Relaxed crystal structures

Pd6SnTe2 (I4mm), relaxed in r2SCAN:
{"group": "I4mm", "cell": {"a": 4.052, "c": 20.808}, "sites": [["Sn", "2a", 0, 0, 0], ["Pd", "2a", 0, 0, 0.1972], ["Pd", "2a", 0, 0, 0.4981], ["Pd", "4b", 0, 0.5, 0.0928], ["Pd", "4b", 0, 0.5, 0.4042], ["Te", "2a", 0, 0, 0.3229], ["Te", "2a", 0, 0, 0.6812]]}

In6PbTe2 (I4mm), relaxed in r2SCAN:
{"group": "I4mm", "cell": {"a": 4.487, "c": 28.009}, "sites": [["Pb", "2a", 0, 0, 0], ["In", "2a", 0, 0, 0.226], ["In", "2a", 0, 0, 0.5243], ["In", "4b", 0, 0.5, 0.1118], ["In", "4b", 0, 0.5, 0.4113], ["Te", "2a", 0, 0, 0.3334], ["Te", "2a", 0, 0, 0.7054]]}

PbPo6Te2 (R-3), relaxed in r2SCAN:
{"group": "R-3", "cell": {"a": 8.146, "c": 16.94}, "sites": [["Pb", "3a", 0, 0, 0], ["Te", "6c", 0, 0, 0.3296], ["Po", "18f", 0.3406, 0.0097, 0.1093]]}

NaPo6Te2 (R-3), relaxed in r2SCAN:
{"group": "R-3", "cell": {"a": 8.62, "c": 14.904}, "sites": [["Na", "3a", 0, 0, 0], ["Te", "6c", 0, 0, 0.3259], ["Po", "18f", 0.356, 0.0183, 0.1108]]}

NaPo6Te2 (P-3m1), relaxed in r2SCAN:
{"group": "P-3m1", "cell": {"a": 4.766, "c": 16.321}, "sites": [["Na", "1a", 0, 0, 0], ["Te", "2d", "1/3", "2/3", 0.1102], ["Po", "2d", "2/3", "1/3", 0.2155], ["Po", "2c", 0, 0, 0.3229], ["Po", "2d", "1/3", "2/3", 0.4464]]}

SrPo6Te2 (P4/nmm), relaxed in r2SCAN:
{"group": "P4/nmm", "origin": 2, "cell": {"a": 4.636, "c": 31.118}, "sites": [["Sr", "2c", 0.25, 0.25, 0.0538], ["Te", "2c", 0.25, 0.25, 0.1645], ["Po", "2c", 0.25, 0.25, 0.2825], ["Po", "2c", 0.25, 0.25, 0.3885], ["Po", "2c", 0.25, 0.25, 0.4951], ["Po", "2c", 0.25, 0.25, 0.6137], ["Po", "2c", 0.25, 0.25, 0.727], ["Po", "2c", 0.25, 0.25, 0.8303], ["Te", "2c", 0.25, 0.25, 0.945]]}

SrPo6Te2 (P4/nmm), relaxed in PBEsol:
{"group": "P4/nmm", "origin": 2, "cell": {"a": 4.588, "c": 30.508}, "sites": [["Sr", "2c", 0.25, 0.25, 0.054], ["Te", "2c", 0.25, 0.25, 0.1653], ["Po", "2c", 0.25, 0.25, 0.2818], ["Po", "2c", 0.25, 0.25, 0.3892], ["Po", "2c", 0.25, 0.25, 0.4963], ["Po", "2c", 0.25, 0.25, 0.6129], ["Po", "2c", 0.25, 0.25, 0.7264], ["Po", "2c", 0.25, 0.25, 0.8307], ["Te", "2c", 0.25, 0.25, 0.9447]]}

PbPo6Te2 (P4/nmm), no spin, relaxed in r2SCAN:
{"group": "P4/nmm", "origin": 2, "cell": {"a": 4.617, "c": 30.759}, "sites": [["Pb", "2c", 0.25, 0.25, 0.0519], ["Te", "2c", 0.25, 0.25, 0.1593], ["Po", "2c", 0.25, 0.25, 0.279], ["Po", "2c", 0.25, 0.25, 0.3873], ["Po", "2c", 0.25, 0.25, 0.4952], ["Po", "2c", 0.25, 0.25, 0.6146], ["Po", "2c", 0.25, 0.25, 0.73], ["Po", "2c", 0.25, 0.25, 0.8355], ["Te", "2c", 0.25, 0.25, 0.9465]]}

CaPo6Te2 (P4/nmm), relaxed in r2SCAN:
{"group": "P4/nmm", "origin": 2, "cell": {"a": 4.605, "c": 30.638}, "sites": [["Ca", "2c", 0.25, 0.25, 0.0516], ["Te", "2c", 0.25, 0.25, 0.1587], ["Po", "2c", 0.25, 0.25, 0.2794], ["Po", "2c", 0.25, 0.25, 0.3879], ["Po", "2c", 0.25, 0.25, 0.4951], ["Po", "2c", 0.25, 0.25, 0.6146], ["Po", "2c", 0.25, 0.25, 0.7312], ["Po", "2c", 0.25, 0.25, 0.835], ["Te", "2c", 0.25, 0.25, 0.9476]]}

MgPo6Te2 (P4/nmm), relaxed in r2SCAN:
{"group": "P4/nmm", "origin": 2, "cell": {"a": 4.685, "c": 30.588}, "sites": [["Mg", "2a", 0.75, 0.25, 0], ["Te", "2c", 0.25, 0.25, 0.0518], ["Po", "4f", 0.75, 0.25, 0.1778], ["Po", "4f", 0.75, 0.25, 0.2865], ["Po", "4f", 0.75, 0.25, 0.3912], ["Te", "2b", 0.75, 0.25, 0.5]]}

MgPo6Te2 (P4/nmm), relaxed in r2SCAN:
{"group": "P4/nmm", "origin": 2, "cell": {"a": 4.636, "c": 31.285}, "sites": [["Mg", "2a", 0.75, 0.25, 0], ["Te", "2c", 0.25, 0.25, 0.1702], ["Po", "2c", 0.25, 0.25, 0.2841], ["Po", "2c", 0.25, 0.25, 0.3878], ["Po", "2c", 0.25, 0.25, 0.4956], ["Po", "2c", 0.25, 0.25, 0.6125], ["Po", "2c", 0.25, 0.25, 0.7195], ["Po", "2c", 0.25, 0.25, 0.8223], ["Te", "2c", 0.25, 0.25, 0.9488]]}

SrPo6Te2 (P21), relaxed in r2SCAN:
{"group": "P2_1", "cell": {"a": 14.596, "b": 4.664, "c": 30.605, "beta": 86.68}, "sites": [["Sr", "2a", 0.2468, 0.2536, 0.0609], ["Sr", "2a", 0.582, 0.2506, 0.0515], ["Sr", "2a", 0.9046, 0.25, 0.0541], ["Te", "2a", 0.2389, 0.1096, 0.1707], ["Te", "2a", 0.5804, 0.2901, 0.1611], ["Te", "2a", 0.8779, 0.3134, 0.1768], ["Po", "2a", 0.2317, 0.2409, 0.2836], ["Po", "2a", 0.5623, 0.1855, 0.2831], ["Po", "2a", 0.9047, 0.2542, 0.2734], ["Po", "2a", 0.2518, 0.2689, 0.3837], ["Po", "2a", 0.5691, 0.2641, 0.394], ["Po", "2a", 0.907, 0.194, 0.3852], ["Po", "2a", 0.252, 0.199, 0.4975], ["Po", "2a", 0.5894, 0.2709, 0.4946], ["Po", "2a", 0.9069, 0.2826, 0.5082], ["Po", "2a", 0.2529, 0.2639, 0.6163], ["Po", "2a", 0.5905, 0.1908, 0.6108], ["Po", "2a", 0.9316, 0.2723, 0.6063], ["Po", "2a", 0.2782, 0.2673, 0.7171], ["Po", "2a", 0.591, 0.2474, 0.7283], ["Po", "2a", 0.9286, 0.17, 0.727], ["Po", "2a", 0.2785, 0.2212, 0.8265], ["Po", "2a", 0.5975, 0.2238, 0.8286], ["Po", "2a", 0.9229, 0.2428, 0.8318], ["Te", "2a", 0.2508, 0.2511, 0.9543], ["Te", "2a", 0.5873, 0.2495, 0.9423], ["Te", "2a", 0.9289, 0.2502, 0.9379]]}

SrPo6Te2 (P4/nmm), relaxed in r2SCAN:
{"group": "P4/nmm", "origin": 2, "cell": {"a": 4.724, "c": 59.731}, "sites": [["Sr", "2c", 0.25, 0.25, 0.0282], ["Te", "2c", 0.25, 0.25, 0.0846], ["Po", "2c", 0.25, 0.25, 0.1422], ["Te", "2c", 0.25, 0.25, 0.1922], ["Po", "2c", 0.25, 0.25, 0.2511], ["Po", "2c", 0.25, 0.25, 0.3054], ["Po", "2c", 0.25, 0.25, 0.3595], ["Po", "2c", 0.25, 0.25, 0.4181], ["Po", "2c", 0.25, 0.25, 0.4721], ["Po", "2c", 0.25, 0.25, 0.5268], ["Po", "2c", 0.25, 0.25, 0.5853], ["Po", "2c", 0.25, 0.25, 0.6387], ["Po", "2c", 0.25, 0.25, 0.6942], ["Po", "2c", 0.25, 0.25, 0.7526], ["Po", "2c", 0.25, 0.25, 0.8047], ["Te", "2c", 0.25, 0.25, 0.8593], ["Sr", "2c", 0.25, 0.25, 0.9159], ["Te", "2c", 0.25, 0.25, 0.972]]}
